Relaxed structures from a DFT study of NiCp2 adsorbed on bare Mo(110)

They can include metastable forms and reference structures, such as a clean host or a free molecule. Learned potentials proposed many of the starting structures, and made any amorphous part.

A slab (C10H10Mo64Ni), relaxed in r2SCAN+rVV10 with the first 32 atoms held:
85
Lattice="10.8912 0 0 -3.6304 10.2683 0 0 0 28" pbc="T T F"
Mo 0.908 1.284 5
Mo 3.63 1.284 5
Mo 6.353 1.284 5
Mo 9.076 1.284 5
Mo 0 3.851 5
Mo 2.723 3.851 5
Mo 5.446 3.851 5
Mo 8.168 3.851 5
Mo -0.908 6.418 5
Mo 1.815 6.418 5
Mo 4.538 6.418 5
Mo 7.261 6.418 5
Mo -1.815 8.985 5
Mo 0.908 8.985 5
Mo 3.63 8.985 5
Mo 6.353 8.985 5
Mo 0 0 7.223
Mo 2.723 0 7.223
Mo 5.446 0 7.223
Mo 8.168 0 7.223
Mo -0.908 2.567 7.223
Mo 1.815 2.567 7.223
Mo 4.538 2.567 7.223
Mo 7.261 2.567 7.223
Mo -1.815 5.134 7.223
Mo 0.908 5.134 7.223
Mo 3.63 5.134 7.223
Mo 6.353 5.134 7.223
Mo -2.723 7.701 7.223
Mo 0 7.701 7.223
Mo 2.723 7.701 7.223
Mo 5.446 7.701 7.223
Mo 0.925 1.28 9.441
Mo 9.112 1.307 9.41
Mo 8.132 3.824 9.409
Mo 5.427 3.852 9.441
Mo 4.538 6.418 9.444
Mo 7.255 6.421 9.442
Mo -1.816 8.982 9.445
Mo 3.633 8.992 9.449
Mo 6.359 8.98 9.443
Mo 3.652 1.262 9.487
Mo 6.351 1.28 9.461
Mo 0.001 3.851 9.461
Mo 2.7 3.87 9.487
Mo -0.91 6.409 9.45
Mo 1.786 6.418 9.481
Mo 0.936 8.981 9.481
Mo 8.216 0.097 11.519
Mo -0.86 2.538 11.544
Mo 7.211 2.591 11.545
Mo 9.024 5.034 11.516
Mo 2.718 0.023 11.608
Mo 4.571 2.537 11.604
Mo 1.78 2.592 11.604
Mo 3.634 5.106 11.608
Mo 6.295 5.144 11.576
Mo -0.117 7.711 11.626
Mo 2.84 7.686 11.624
Mo 5.492 7.667 11.641
Mo 8.124 7.731 11.643
Mo -3.574 10.254 11.577
Mo 0.875 5.159 11.827
Mo 1.846 10.234 11.826
C -1.001 5.487 13.475
C -1.44 6.923 13.463
C 4.165 8.459 13.46
C 3.713 9.891 13.476
H 8.112 0.448 13.561
H 9.114 4.67 13.558
Ni 1.366 7.677 13.563
H 8.374 7.104 13.713
H 5.246 8.288 13.706
C 0.143 5.353 14.316
C 2.572 10.01 14.324
C -0.486 7.6 14.366
C 3.222 7.769 14.363
H 5.812 0.685 14.682
H 0.521 4.404 14.672
H 3.471 6.813 14.807
H -0.726 8.556 14.815
C 0.391 6.616 14.945
C 2.337 8.742 14.947
H 0.914 6.704 15.889
H 1.817 8.645 15.891

A slab (C10H10Mo64Ni), relaxed in r2SCAN+rVV10 with the first 32 atoms held:
85
Lattice="10.8912 0 0 -3.6304 10.2683 0 0 0 28" pbc="T T F"
Mo 0.908 1.284 5
Mo 3.63 1.284 5
Mo 6.353 1.284 5
Mo 9.076 1.284 5
Mo 0 3.851 5
Mo 2.723 3.851 5
Mo 5.446 3.851 5
Mo 8.168 3.851 5
Mo -0.908 6.418 5
Mo 1.815 6.418 5
Mo 4.538 6.418 5
Mo 7.261 6.418 5
Mo -1.815 8.985 5
Mo 0.908 8.985 5
Mo 3.63 8.985 5
Mo 6.353 8.985 5
Mo 0 0 7.223
Mo 2.723 0 7.223
Mo 5.446 0 7.223
Mo 8.168 0 7.223
Mo -0.908 2.567 7.223
Mo 1.815 2.567 7.223
Mo 4.538 2.567 7.223
Mo 7.261 2.567 7.223
Mo -1.815 5.134 7.223
Mo 0.908 5.134 7.223
Mo 3.63 5.134 7.223
Mo 6.353 5.134 7.223
Mo -2.723 7.701 7.223
Mo 0 7.701 7.223
Mo 2.723 7.701 7.223
Mo 5.446 7.701 7.223
Mo 9.084 1.281 9.443
Mo -0.013 3.837 9.432
Mo 2.698 3.843 9.435
Mo 3.645 9.004 9.424
Mo 6.359 9.003 9.436
Mo 0.905 1.278 9.458
Mo 3.627 1.287 9.452
Mo 6.352 1.286 9.451
Mo 5.427 3.866 9.469
Mo 8.156 3.857 9.46
Mo -0.904 6.41 9.454
Mo 1.813 6.414 9.471
Mo 4.543 6.414 9.464
Mo 7.25 6.421 9.463
Mo -1.799 8.974 9.463
Mo 0.91 8.98 9.453
Mo 2.739 0.013 11.577
Mo 5.459 0.004 11.572
Mo 8.165 0.007 11.58
Mo 7.292 2.527 11.576
Mo 1.804 2.563 11.575
Mo 4.487 2.564 11.6
Mo 9.977 2.568 11.581
Mo 0.881 5.093 11.61
Mo 9.071 5.123 11.569
Mo -2.699 7.689 11.558
Mo 5.417 7.701 11.601
Mo 2.709 7.785 11.587
Mo 7.253 10.264 11.583
Mo 3.576 5.152 11.705
Mo 6.385 5.18 11.723
Mo -0.004 7.7 11.688
H 5.963 3.413 12.57
C 5.099 6.254 13.516
Ni 2.051 6.385 13.623
H 5.141 7.374 13.641
C 3.801 5.577 13.76
H -0.503 8.006 13.808
C 6.123 5.464 14.174
C 0.336 7.438 14.248
H 7.106 5.84 14.421
C 4.117 4.41 14.534
H -0.573 5.401 14.544
H 1.816 9.062 14.703
H 3.391 3.668 14.84
C 5.484 4.364 14.795
C 0.224 6.095 14.766
C 1.492 8.043 14.85
H 5.994 3.572 15.327
C 1.319 5.871 15.612
C 2.106 7.067 15.658
H 1.548 4.948 16.121
H 3.026 7.19 16.209

A slab (C10H10Mo64Ni), relaxed in r2SCAN+rVV10 with the first 32 atoms held:
85
Lattice="10.8912 0 0 -3.6304 10.2683 0 0 0 28" pbc="T T F"
Mo 0.908 1.284 5
Mo 3.63 1.284 5
Mo 6.353 1.284 5
Mo 9.076 1.284 5
Mo 0 3.851 5
Mo 2.723 3.851 5
Mo 5.446 3.851 5
Mo 8.168 3.851 5
Mo -0.908 6.418 5
Mo 1.815 6.418 5
Mo 4.538 6.418 5
Mo 7.261 6.418 5
Mo -1.815 8.985 5
Mo 0.908 8.985 5
Mo 3.63 8.985 5
Mo 6.353 8.985 5
Mo 0 0 7.223
Mo 2.723 0 7.223
Mo 5.446 0 7.223
Mo 8.168 0 7.223
Mo -0.908 2.567 7.223
Mo 1.815 2.567 7.223
Mo 4.538 2.567 7.223
Mo 7.261 2.567 7.223
Mo -1.815 5.134 7.223
Mo 0.908 5.134 7.223
Mo 3.63 5.134 7.223
Mo 6.353 5.134 7.223
Mo -2.723 7.701 7.223
Mo 0 7.701 7.223
Mo 2.723 7.701 7.223
Mo 5.446 7.701 7.223
Mo 0.913 1.278 9.449
Mo 9.08 1.28 9.446
Mo -0.022 3.838 9.438
Mo 8.141 3.83 9.412
Mo 7.259 6.416 9.438
Mo 3.653 8.995 9.437
Mo 6.379 9 9.414
Mo 3.625 1.282 9.455
Mo 6.349 1.288 9.453
Mo 2.679 3.856 9.455
Mo 5.419 3.861 9.457
Mo -0.903 6.406 9.46
Mo 1.802 6.424 9.52
Mo 4.537 6.433 9.468
Mo -1.781 8.969 9.458
Mo 0.945 8.982 9.46
Mo 2.739 0.007 11.584
Mo 5.487 0.021 11.577
Mo 8.17 0.046 11.555
Mo 1.792 2.542 11.579
Mo 9.988 2.524 11.564
Mo 4.51 2.586 11.598
Mo 7.259 2.583 11.576
Mo 9.073 5.114 11.592
Mo 5.471 7.688 11.606
Mo 8.154 7.731 11.567
Mo -3.611 10.252 11.566
Mo 0.828 5.019 11.71
Mo 3.54 5.131 11.689
Mo 6.362 5.158 11.655
Mo 2.789 7.835 11.708
Mo 0.023 7.736 11.762
H 6.019 3.447 12.704
C 5.12 6.012 13.254
Ni 1.812 6.4 13.416
C -1.495 6.913 13.429
H 8.327 7.199 13.62
C 4.601 7.415 13.564
C -1.081 5.479 13.652
H 5.307 8.199 13.887
H 9.071 4.764 14.035
C 4.263 5.151 14.017
C -0.501 7.749 14.088
H 4.469 4.108 14.214
C 0.182 5.54 14.407
C 3.418 7.281 14.409
H -0.713 8.765 14.393
C 3.272 5.901 14.748
C 0.44 6.902 14.773
H 0.521 4.687 14.981
H 3.073 8.106 15.019
H 2.749 5.516 15.616
H 0.992 7.222 15.649

A slab (C10H10Mo64Ni), relaxed in rev-vdW-DF2 with the first 32 atoms held:
85
Lattice="10.9054 0 0 -3.6351 10.2817 0 0 0 28.0364" pbc="T T F"
Mo 0.909 1.286 5.007
Mo 3.635 1.286 5.007
Mo 6.361 1.286 5.007
Mo 9.088 1.286 5.007
Mo 0 3.856 5.007
Mo 2.727 3.856 5.007
Mo 5.453 3.856 5.007
Mo 8.179 3.856 5.007
Mo -0.909 6.426 5.007
Mo 1.817 6.426 5.007
Mo 4.544 6.426 5.007
Mo 7.27 6.426 5.007
Mo -1.817 8.997 5.007
Mo 0.909 8.997 5.007
Mo 3.635 8.997 5.007
Mo 6.361 8.997 5.007
Mo 0 0 7.232
Mo 2.727 0 7.232
Mo 5.453 0 7.232
Mo 8.179 0 7.232
Mo -0.909 2.57 7.232
Mo 1.817 2.57 7.232
Mo 4.544 2.57 7.232
Mo 7.27 2.57 7.232
Mo -1.817 5.141 7.232
Mo 0.909 5.141 7.232
Mo 3.635 5.141 7.232
Mo 6.361 5.141 7.232
Mo -2.727 7.711 7.232
Mo 0 7.711 7.232
Mo 2.727 7.711 7.232
Mo 5.453 7.711 7.232
Mo 9.127 1.313 9.417
Mo 8.14 3.828 9.417
Mo 0.928 1.282 9.453
Mo 3.658 1.264 9.499
Mo 6.359 1.281 9.473
Mo 0.003 3.86 9.472
Mo 2.703 3.877 9.499
Mo 5.433 3.858 9.453
Mo -0.911 6.418 9.457
Mo 1.787 6.428 9.491
Mo 4.544 6.429 9.458
Mo 7.264 6.43 9.456
Mo -1.817 8.993 9.458
Mo 0.94 8.994 9.491
Mo 3.638 9.004 9.457
Mo 6.368 8.992 9.456
Mo 8.231 0.096 11.521
Mo 9.036 5.045 11.522
Mo 2.725 0.026 11.622
Mo -0.86 2.545 11.56
Mo 4.576 2.541 11.62
Mo 1.785 2.6 11.62
Mo 7.222 2.595 11.56
Mo 3.636 5.114 11.622
Mo 6.304 5.15 11.593
Mo -0.119 7.716 11.633
Mo 2.846 7.705 11.634
Mo -3.578 10.272 11.593
Mo 5.499 7.679 11.661
Mo 8.133 7.743 11.661
Mo 0.875 5.174 11.845
Mo 1.851 10.249 11.844
C -0.998 5.514 13.487
C -1.44 6.953 13.486
C 4.165 8.468 13.486
C 3.726 9.908 13.486
H 8.144 0.448 13.573
H 9.126 4.69 13.574
Ni 1.363 7.711 13.587
H 8.373 7.127 13.727
H 5.257 8.292 13.727
C 0.146 5.376 14.338
C 2.581 10.048 14.337
C -0.5 7.626 14.409
C 3.225 7.797 14.41
H 5.838 0.724 14.695
H 0.526 4.42 14.697
H 3.465 6.835 14.867
H -0.742 8.588 14.864
C 0.382 6.64 14.982
C 2.343 8.785 14.981
H 0.908 6.726 15.933
H 1.816 8.701 15.932

A slab (C10H10Mo64Ni), relaxed in vdW-DF2 with the first 32 atoms held:
85
Lattice="11.1831 0 0 -3.7277 10.5435 0 0 0 28.7504" pbc="T T F"
Mo 0.932 1.318 5.134
Mo 3.727 1.318 5.134
Mo 6.523 1.318 5.134
Mo 9.319 1.318 5.134
Mo 0 3.954 5.134
Mo 2.796 3.954 5.134
Mo 5.592 3.954 5.134
Mo 8.387 3.954 5.134
Mo -0.932 6.59 5.134
Mo 1.864 6.59 5.134
Mo 4.66 6.59 5.134
Mo 7.456 6.59 5.134
Mo -1.864 9.226 5.134
Mo 0.932 9.226 5.134
Mo 3.727 9.226 5.134
Mo 6.523 9.226 5.134
Mo 0 0 7.417
Mo 2.796 0 7.417
Mo 5.592 0 7.417
Mo 8.387 0 7.417
Mo -0.932 2.636 7.417
Mo 1.864 2.636 7.417
Mo 4.66 2.636 7.417
Mo 7.456 2.636 7.417
Mo -1.864 5.272 7.417
Mo 0.932 5.272 7.417
Mo 3.727 5.272 7.417
Mo 6.523 5.272 7.417
Mo -2.796 7.907 7.417
Mo 0 7.907 7.417
Mo 2.796 7.907 7.417
Mo 5.592 7.907 7.417
Mo 0.943 1.31 9.7
Mo 3.73 1.315 9.712
Mo 6.549 1.338 9.675
Mo 9.327 1.319 9.702
Mo 8.391 3.948 9.699
Mo -0.008 3.953 9.719
Mo 2.797 3.956 9.71
Mo 5.588 3.964 9.7
Mo -0.958 6.585 9.704
Mo 1.842 6.596 9.718
Mo 4.64 6.605 9.703
Mo 7.458 6.582 9.709
Mo -1.852 9.217 9.707
Mo 0.947 9.216 9.733
Mo 3.724 9.227 9.72
Mo 6.535 9.223 9.717
Mo 0.056 0.005 11.865
Mo 2.807 0.01 11.924
Mo 5.622 0.123 11.891
Mo -0.92 2.613 11.88
Mo 1.876 2.619 11.907
Mo 4.668 2.643 11.905
Mo 7.458 2.636 11.863
Mo 0.942 5.226 11.892
Mo 3.697 5.267 11.874
Mo 6.492 5.258 11.87
Mo 5.588 7.885 11.883
Mo 8.364 0.03 11.957
Mo 9.313 5.233 11.953
Mo -0.042 7.846 11.956
Mo 2.784 7.895 12.002
Mo 8.343 7.912 12.005
Ni 1.043 9.351 13.683
H 5.449 7.888 14.177
C 8.328 6.125 14.335
C 4.551 8.511 14.257
H 7.334 5.706 14.434
C -1.643 5.38 14.459
C -2.543 7.53 14.456
H 9.18 0.014 14.553
C 4.572 9.929 14.555
H 9.597 4.32 14.657
C -0.578 6.323 14.708
C -1.129 7.617 14.736
C 3.294 7.985 14.685
H 7.926 8.291 14.744
H 3.075 6.938 14.826
H 0.444 6.057 14.938
H -0.639 8.52 15.075
C 3.334 10.265 15.136
C 2.514 9.085 15.214
H 6.78 0.7 15.497
H 1.711 8.96 15.936

A slab (C10H10Mo64Ni), relaxed in rev-vdW-DF2 with the first 32 atoms held:
85
Lattice="10.9054 0 0 -3.6351 10.2817 0 0 0 28.0364" pbc="T T F"
Mo 0.909 1.286 5.007
Mo 3.635 1.286 5.007
Mo 6.361 1.286 5.007
Mo 9.088 1.286 5.007
Mo 0 3.856 5.007
Mo 2.727 3.856 5.007
Mo 5.453 3.856 5.007
Mo 8.179 3.856 5.007
Mo -0.909 6.426 5.007
Mo 1.817 6.426 5.007
Mo 4.544 6.426 5.007
Mo 7.27 6.426 5.007
Mo -1.817 8.997 5.007
Mo 0.909 8.997 5.007
Mo 3.635 8.997 5.007
Mo 6.361 8.997 5.007
Mo 0 0 7.232
Mo 2.727 0 7.232
Mo 5.453 0 7.232
Mo 8.179 0 7.232
Mo -0.909 2.57 7.232
Mo 1.817 2.57 7.232
Mo 4.544 2.57 7.232
Mo 7.27 2.57 7.232
Mo -1.817 5.141 7.232
Mo 0.909 5.141 7.232
Mo 3.635 5.141 7.232
Mo 6.361 5.141 7.232
Mo -2.727 7.711 7.232
Mo 0 7.711 7.232
Mo 2.727 7.711 7.232
Mo 5.453 7.711 7.232
Mo -0.025 3.844 9.448
Mo 8.153 3.836 9.424
Mo 7.27 6.421 9.449
Mo 3.656 9.006 9.448
Mo 6.385 9.011 9.424
Mo 0.912 1.28 9.46
Mo 3.63 1.284 9.466
Mo 6.358 1.289 9.465
Mo 9.091 1.282 9.457
Mo 2.684 3.858 9.464
Mo 5.427 3.867 9.471
Mo -0.905 6.421 9.468
Mo 1.804 6.432 9.53
Mo 4.542 6.439 9.48
Mo -1.784 8.982 9.468
Mo 0.946 8.992 9.476
Mo 2.743 0.007 11.595
Mo 5.491 0.021 11.597
Mo 8.184 0.044 11.57
Mo 1.796 2.542 11.597
Mo 10 2.533 11.583
Mo 4.514 2.588 11.608
Mo 7.279 2.583 11.59
Mo -1.812 5.129 11.624
Mo 5.465 7.691 11.614
Mo 8.154 7.744 11.574
Mo -3.62 10.267 11.582
Mo 0.837 5.026 11.694
Mo 3.541 5.142 11.703
Mo 6.375 5.164 11.671
Mo 2.789 7.848 11.729
Mo 0.021 7.737 11.774
H 6.03 3.452 12.72
C 5.121 6.012 13.267
Ni 1.784 6.393 13.433
C -1.544 6.951 13.455
H 8.288 7.273 13.629
C 4.608 7.416 13.594
C -1.175 5.517 13.729
H 5.318 8.199 13.934
C 4.259 5.138 14.024
H 8.97 4.832 14.141
C -0.53 7.792 14.09
H 4.475 4.09 14.23
C 3.419 7.273 14.438
H -0.73 8.822 14.386
C 0.1 5.572 14.47
C 3.268 5.887 14.766
C 0.399 6.939 14.793
H 0.444 4.717 15.051
H 3.069 8.1 15.056
H 2.742 5.494 15.638
H 0.972 7.271 15.661

A slab (C10H10Mo64Ni), relaxed in vdW-DF2 with the first 32 atoms held:
85
Lattice="11.1831 0 0 -3.7277 10.5435 0 0 0 28.7504" pbc="T T F"
Mo 0.932 1.318 5.134
Mo 3.727 1.318 5.134
Mo 6.523 1.318 5.134
Mo 9.319 1.318 5.134
Mo 0 3.954 5.134
Mo 2.796 3.954 5.134
Mo 5.592 3.954 5.134
Mo 8.387 3.954 5.134
Mo -0.932 6.59 5.134
Mo 1.864 6.59 5.134
Mo 4.66 6.59 5.134
Mo 7.456 6.59 5.134
Mo -1.864 9.226 5.134
Mo 0.932 9.226 5.134
Mo 3.727 9.226 5.134
Mo 6.523 9.226 5.134
Mo 0 0 7.417
Mo 2.796 0 7.417
Mo 5.592 0 7.417
Mo 8.387 0 7.417
Mo -0.932 2.636 7.417
Mo 1.864 2.636 7.417
Mo 4.66 2.636 7.417
Mo 7.456 2.636 7.417
Mo -1.864 5.272 7.417
Mo 0.932 5.272 7.417
Mo 3.727 5.272 7.417
Mo 6.523 5.272 7.417
Mo -2.796 7.907 7.417
Mo 0 7.907 7.417
Mo 2.796 7.907 7.417
Mo 5.592 7.907 7.417
Mo 0.931 1.315 9.705
Mo 3.722 1.317 9.704
Mo 6.524 1.323 9.706
Mo 9.323 1.315 9.698
Mo -0.024 3.946 9.686
Mo 8.381 3.946 9.695
Mo 2.772 3.954 9.701
Mo 5.574 3.965 9.722
Mo -0.933 6.59 9.718
Mo 1.856 6.593 9.73
Mo 4.673 6.583 9.729
Mo 7.449 6.591 9.73
Mo -1.842 9.218 9.713
Mo 0.944 9.225 9.703
Mo 3.752 9.237 9.68
Mo 6.531 9.237 9.688
Mo -0.001 0.007 11.883
Mo 2.815 0.025 11.864
Mo 5.615 0.009 11.888
Mo 8.39 0.006 11.878
Mo 1.853 2.625 11.888
Mo 4.619 2.632 11.887
Mo 7.478 2.609 11.895
Mo 10.239 2.632 11.884
Mo 0.918 5.197 11.911
Mo -2.801 7.951 11.865
Mo 2.786 8.002 11.905
Mo -1.852 5.255 11.982
Mo 3.644 5.313 11.997
Mo 6.559 5.272 12.002
Mo 0.021 7.901 12.033
Mo 5.535 7.909 11.971
H 6.158 3.47 12.99
C 5.494 6.021 13.776
Ni 1.875 6.588 13.756
H -2.717 7.896 14.112
C -1.788 7.313 14.179
C 4.362 5.291 14.34
H 4.325 4.215 14.437
C 5.403 7.355 14.382
H 6.205 8.083 14.432
C -1.755 5.904 14.533
H 8.564 5.254 14.573
C -0.571 7.911 14.639
H -0.408 8.97 14.764
C -0.522 5.656 15.177
C 3.608 6.167 15.219
C 0.225 6.875 15.247
C 4.271 7.419 15.24
H -0.212 4.707 15.589
H 4.003 8.266 15.856
H 2.937 5.814 15.992
H 1.011 7.072 15.964
